Relaxed surfaces of Zr2Nb2C3 (C2/m)

Miller indices refer to the conventional cell with roughly a = 11.0 Å, b = 3.3 Å, c = 5.6 Å, beta = 103.8°. A slab's termination, or an adsorbate's site, needn't be the most stable one. Unless it was free, the lattice is the bulk crystal's, which may come from another functional.

A (001) slab (9 C, 6 Nb and 6 Zr atoms), relaxed in r2SCAN:
21
Lattice="3.2727 0 0 1.6363 5.4837 0 0 0 29.5721" pbc="T T F"
Nb 3.273 2.371 7.624
C 1.636 3.67 7.989
Zr 3.273 5.262 8.687
C 3.273 1.333 9.369
Zr 1.636 2.807 10.223
C 3.273 4.425 10.772
Nb 3.273 0.27 11.311
Nb 3.273 3.746 12.883
C 1.636 5.084 13.418
Zr 1.636 1.191 14.043
C 3.273 2.69 14.786
Zr 1.636 4.189 15.529
C 1.636 0.296 16.154
Nb 3.273 1.635 16.689
Nb 3.273 5.111 18.261
C 3.273 0.956 18.8
Zr 1.636 2.573 19.349
C 3.273 4.048 20.203
Zr 3.273 0.118 20.885
C 1.636 1.71 21.583
Nb 3.273 3.01 21.948

A (31-1) slab (15 C, 10 Nb and 10 Zr atoms), relaxed in r2SCAN:
35
Lattice="6.4404 0 0 2.8005 6.397 0 0 0 24.6921" pbc="T T F"
C 2.95 3.194 7.632
C 6.262 3.185 7.612
C 2.82 6.393 7.572
Zr 4.686 1.549 7.734
Nb 1.317 1.718 7.73
Zr 4.545 4.822 7.745
Nb 7.9 4.682 7.864
Nb 6.17 3.232 9.86
Zr 0.103 0.02 10.019
C 4.767 1.559 9.984
C 4.584 4.766 10.005
C 7.765 4.763 10.004
Zr 3.013 3.103 10.052
Nb 6.204 6.273 10.132
Nb 4.498 4.814 12.174
Zr 4.885 1.582 12.331
C 3.114 3.13 12.346
C 6.099 6.33 12.328
Zr 7.784 4.678 12.361
C 2.93 6.327 12.364
Nb 1.731 1.447 12.518
Zr 3.216 3.158 14.64
Nb 2.825 6.384 14.56
C 1.644 1.495 14.687
C 4.904 1.498 14.688
C 7.902 4.702 14.708
Zr 6.125 6.24 14.673
Nb 6.499 3.029 14.832
Nb 4.769 1.579 16.828
Zr 1.683 1.439 16.947
Nb 4.912 4.542 16.962
Zr 7.983 4.712 16.959
C 3.279 3.067 17.06
C 6.407 3.076 17.08
C 6.209 6.264 17.12

A (101) slab (15 C, 10 Nb and 10 Zr atoms), relaxed in r2SCAN:
35
Lattice="3.2727 0 0 0 13.4372 0 0 0 23.9444" pbc="T T F"
C 1.636 1.772 7.51
C 1.636 8.364 7.505
Nb 0 3.094 7.647
Zr 0 10.215 7.595
C 1.636 11.804 7.56
Nb 0 7.037 7.688
Zr 0 13.433 7.849
C 0 3.366 9.725
Zr 1.636 5.095 9.719
C 0 6.786 9.713
Nb 1.636 1.898 9.811
C 0 10.181 9.817
Nb 1.636 11.633 9.802
Zr 1.636 8.476 9.926
Zr 0 0.081 11.914
Nb 0 6.585 11.926
C 1.636 1.75 11.972
Zr 0 3.42 12.031
C 1.636 5.128 11.967
Nb 0 10.354 12.018
C 1.636 11.81 11.978
Zr 1.636 8.462 14.019
Nb 1.636 1.603 14.133
Nb 1.636 5.305 14.142
C 0 6.757 14.127
C 0 0.135 14.22
C 0 10.152 14.232
Zr 1.636 11.843 14.226
Zr 0 3.505 16.095
Nb 0 0.407 16.297
Zr 0 6.723 16.349
Nb 0 9.901 16.257
C 1.636 1.729 16.434
C 1.636 5.134 16.384
C 1.636 8.574 16.439

A (201) slab (12 C, 8 Nb and 8 Zr atoms), relaxed in r2SCAN:
28
Lattice="3.2727 0 0 1.6363 8.6943 0 0 0 27.6616" pbc="T T F"
Nb 3.273 0.241 7.623
C 3.273 7.645 7.841
Zr 1.636 6.051 8.628
C 3.273 4.428 8.737
Zr 1.636 2.855 9.064
C 3.273 1.11 9.514
Nb 3.273 8.416 10.006
Nb 3.273 4.759 10.925
C 1.636 3.367 11.284
Zr 3.273 1.724 11.755
C 1.636 0.09 12.123
Zr 1.636 7.125 12.467
C 3.273 5.487 12.99
Nb 1.636 4.099 13.394
Nb 1.636 0.448 14.268
C 1.636 7.755 14.672
Zr 3.273 6.117 15.195
C 1.636 4.457 15.538
Zr 3.273 2.823 15.906
C 1.636 1.18 16.378
Nb 1.636 8.483 16.736
Nb 1.636 4.826 17.655
C 3.273 3.438 18.147
Zr 1.636 1.693 18.598
C 3.273 0.119 18.925
Zr 3.273 7.191 19.034
C 1.636 5.597 19.82
Nb 3.273 4.307 20.038
